Relaxed structures: Fm-3m Al(110) on P2/c YTaO4(010)

7 cells of Al(110) on 3 of YTaO4(010), with [1-1-1] along [101]; the film is strained by +4.9% and −1.9% in the plane and −0.5% along its normal. The learned potential PET-MAD placed the film on the substrate, for up to three pairs of terminations. DFT then relaxed up to 6 Å on each side of the interface, with the rest of the substrate held and the rest of the film rigid, and the same atoms of each slab alone.

The interface (Al63O96Ta24Y24), relaxed in r2SCAN+rVV10:
207
Lattice="-4.5068 5.2583 0 -10.8179 -5.2583 0 0 0 48" pbc="T T F"
O -9.09 -2.853 7.098
O -11.643 0.232 7.1
O -6.535 0.232 7.1
O -1.426 0.232 7.1
O -8.489 2.405 7.098
O -3.381 2.405 7.098
Y -10.368 -1.312 8.054
Y -5.26 -1.312 8.054
Y -4.659 3.946 8.054
Ta -8.116 -3.942 8.212
Ta -7.515 1.316 8.212
Ta -2.406 1.316 8.212
O -11.858 -2.706 8.959
O -6.75 -2.706 8.959
O -13.985 0.078 8.957
O -8.877 0.078 8.957
O -3.769 0.078 8.957
O -6.148 2.553 8.959
O -9.137 -2.571 9.762
O -11.598 -0.058 9.763
O -6.49 -0.058 9.763
O -1.382 -0.058 9.763
O -8.536 2.687 9.762
O -3.427 2.687 9.762
Ta -12.921 -1.315 10.457
Ta -7.813 -1.315 10.457
Ta -2.705 -1.315 10.457
Y -10.668 -3.943 10.811
Y -10.066 1.316 10.811
Y -4.958 1.316 10.811
O -11.749 -2.131 11.645
O -6.641 -2.131 11.645
O -14.095 -0.499 11.643
O -8.987 -0.499 11.643
O -3.879 -0.499 11.643
O -6.039 3.128 11.645
O -9.295 -3.151 12.548
O -11.438 0.522 12.548
O -6.33 0.522 12.548
O -1.222 0.522 12.548
O -8.694 2.107 12.548
O -3.585 2.107 12.548
Y -10.367 -1.315 13.375
Y -5.259 -1.315 13.375
Y -4.657 3.944 13.375
Ta -8.113 -3.944 13.761
Ta -7.512 1.315 13.761
Ta -2.404 1.315 13.761
O -11.89 -2.669 14.482
O -6.782 -2.669 14.482
O -13.951 0.04 14.482
O -8.843 0.04 14.482
O -3.735 0.04 14.482
O -6.181 2.59 14.482
O -9.144 -2.589 15.157
O -11.59 -0.04 15.157
O -6.481 -0.04 15.157
O -1.373 -0.04 15.157
O -8.542 2.669 15.157
O -3.434 2.669 15.157
Ta -12.921 -1.315 15.878
Ta -7.813 -1.315 15.878
Ta -2.704 -1.315 15.878
Y -10.667 -3.944 16.264
Y -10.066 1.315 16.264
Y -4.958 1.315 16.264
O -11.739 -2.107 17.091
O -6.631 -2.107 17.091
O -14.103 -0.522 17.091
O -8.994 -0.522 17.091
O -3.886 -0.522 17.091
O -6.03 3.151 17.091
O -9.295 -3.151 17.98
O -11.438 0.522 17.98
O -6.33 0.522 17.98
O -1.222 0.522 17.98
O -8.694 2.107 17.98
O -3.585 2.107 17.98
Y -10.367 -1.315 18.806
Y -5.259 -1.315 18.806
Y -4.657 3.944 18.806
Ta -8.113 -3.944 19.193
Ta -7.512 1.315 19.193
Ta -2.404 1.315 19.193
O -11.89 -2.669 19.914
O -6.782 -2.669 19.914
O -13.951 0.04 19.914
O -8.843 0.04 19.914
O -3.735 0.04 19.914
O -6.181 2.59 19.914
O -9.144 -2.589 20.589
O -11.59 -0.04 20.589
O -6.481 -0.04 20.589
O -1.373 -0.04 20.589
O -8.542 2.669 20.589
O -3.434 2.669 20.589
Ta -12.921 -1.315 21.309
Ta -7.813 -1.315 21.309
Ta -2.704 -1.315 21.309
Y -10.667 -3.944 21.696
Y -10.066 1.315 21.696
Y -4.958 1.315 21.696
O -11.739 -2.107 22.523
O -6.631 -2.107 22.523
O -14.103 -0.522 22.523
O -8.994 -0.522 22.523
O -3.886 -0.522 22.523
O -6.03 3.151 22.523
O -11.438 0.499 23.433
O -6.328 0.537 23.398
O -8.696 2.093 23.398
O -3.586 2.131 23.432
O -9.292 -3.155 23.453
O -1.225 0.526 23.453
Y -5.258 -1.314 24.201
Y -10.353 -1.313 24.252
Y -4.669 3.944 24.252
Ta -12.614 1.287 24.637
Ta -7.511 1.316 24.617
Ta -2.408 1.345 24.637
O -6.761 -2.701 25.317
O -11.903 -2.636 25.344
O -13.938 0.009 25.343
O -3.754 0.074 25.316
O -8.795 -0.002 25.366
O -6.227 2.635 25.367
O -6.399 -0.022 25.982
O -8.623 2.656 25.983
O -9.111 -2.586 26.121
O -11.541 -0.071 26.108
O -1.405 -0.038 26.123
O -3.482 2.703 26.108
Ta -7.647 -1.353 26.694
Ta -2.87 -1.27 26.693
Ta -12.921 -1.313 26.826
Y -10.665 -3.941 27.007
Y -10.004 1.212 27.152
Y -5.019 1.424 27.156
O -6.365 -2.05 27.903
O -4.147 -0.569 27.905
O -12.014 -2.443 28.017
O -8.464 -0.277 28.025
O -13.815 -0.175 28.017
O -6.553 2.92 28.026
Al -5.258 -1.307 29.348
Al -9.288 -4.466 29.73
Al -12.022 -3.388 29.736
Al -8.29 -0.42 29.857
Al -11.051 0.246 29.945
Al -3.954 2.413 29.94
Al -6.711 3.078 29.859
Al -6.023 0.772 30.974
Al -8.978 1.885 30.976
Al -7.293 -2.692 31.128
Al -10.059 -2.054 31.148
Al -3.204 0.094 31.125
Al -4.943 4.717 31.143
Al -12.912 -1.299 31.262
Al -9.25 -4.268 32.585
Al -12.063 -3.586 32.586
Al -5.247 -1.298 32.572
Al -8.081 -0.469 32.602
Al -10.905 0.254 32.61
Al -4.097 2.408 32.608
Al -6.92 3.132 32.602
Al -7.259 -2.767 33.971
Al -10.101 -2.035 33.98
Al -12.909 -1.298 33.989
Al -3.235 0.172 33.971
Al -6.061 0.938 33.976
Al -8.939 1.724 33.976
Al -4.899 4.697 33.978
Al -9.239 -4.303 35.385
Al -12.072 -3.551 35.385
Al -5.247 -1.298 35.385
Al -8.08 -0.547 35.385
Al -10.913 0.205 35.385
Al -4.088 2.458 35.385
Al -6.921 3.209 35.385
Al -7.241 -2.802 36.803
Al -10.074 -2.051 36.803
Al -12.907 -1.3 36.803
Al -3.248 0.203 36.803
Al -6.081 0.954 36.803
Al -8.914 1.705 36.803
Al -4.922 4.71 36.803
Al -9.236 -4.304 38.169
Al -12.069 -3.553 38.169
Al -5.244 -1.299 38.169
Al -8.077 -0.548 38.169
Al -10.91 0.203 38.169
Al -4.085 2.457 38.169
Al -6.918 3.208 38.169
Al -7.237 -2.803 39.628
Al -10.07 -2.052 39.628
Al -12.903 -1.3 39.628
Al -3.244 0.202 39.628
Al -6.077 0.953 39.628
Al -8.91 1.704 39.628
Al -4.918 4.709 39.628
Al -9.233 -4.307 40.925
Al -12.066 -3.556 40.925
Al -5.241 -1.302 40.925
Al -8.074 -0.551 40.925
Al -10.907 0.2 40.925
Al -4.081 2.454 40.925
Al -6.914 3.205 40.925

The strained slab of Fm-3m Al(110) alone (Al63), relaxed in r2SCAN+rVV10:
63
Lattice="-4.5068 5.2583 0 -10.8179 -5.2583 0 0 0 25.6" pbc="T T F"
Al -9.239 -4.297 7.169
Al -12.072 -3.546 7.169
Al -5.246 -1.293 7.169
Al -8.079 -0.542 7.169
Al -10.912 0.21 7.169
Al -4.087 2.463 7.169
Al -6.92 3.215 7.169
Al -7.243 -2.795 8.528
Al -10.076 -2.044 8.528
Al -12.909 -1.292 8.528
Al -3.25 0.21 8.528
Al -6.083 0.961 8.528
Al -8.916 1.712 8.527
Al -4.924 4.717 8.528
Al -9.239 -4.297 9.968
Al -12.073 -3.546 9.968
Al -5.247 -1.292 9.968
Al -8.08 -0.541 9.968
Al -10.913 0.21 9.968
Al -4.088 2.464 9.968
Al -6.921 3.215 9.968
Al -7.244 -2.794 11.374
Al -10.077 -2.043 11.374
Al -12.91 -1.292 11.374
Al -3.251 0.21 11.374
Al -6.085 0.962 11.374
Al -8.918 1.713 11.374
Al -4.925 4.718 11.374
Al -9.242 -4.296 12.795
Al -12.075 -3.545 12.795
Al -5.249 -1.292 12.795
Al -8.082 -0.54 12.795
Al -10.915 0.211 12.795
Al -4.09 2.464 12.795
Al -6.923 3.216 12.795
Al -7.243 -2.796 14.214
Al -10.076 -2.045 14.214
Al -12.909 -1.293 14.214
Al -3.251 0.209 14.214
Al -6.083 0.96 14.214
Al -8.917 1.711 14.214
Al -4.924 4.716 14.214
Al -9.239 -4.298 15.58
Al -12.072 -3.547 15.58
Al -5.246 -1.293 15.58
Al -8.079 -0.542 15.58
Al -10.912 0.209 15.58
Al -4.087 2.463 15.58
Al -6.92 3.214 15.58
Al -7.239 -2.796 17.039
Al -10.072 -2.045 17.039
Al -12.905 -1.294 17.039
Al -3.246 0.208 17.039
Al -6.08 0.959 17.039
Al -8.913 1.711 17.039
Al -4.92 4.715 17.039
Al -9.235 -4.301 18.336
Al -12.068 -3.55 18.336
Al -5.243 -1.296 18.336
Al -8.076 -0.545 18.336
Al -10.909 0.206 18.336
Al -4.083 2.46 18.336
Al -6.916 3.211 18.336
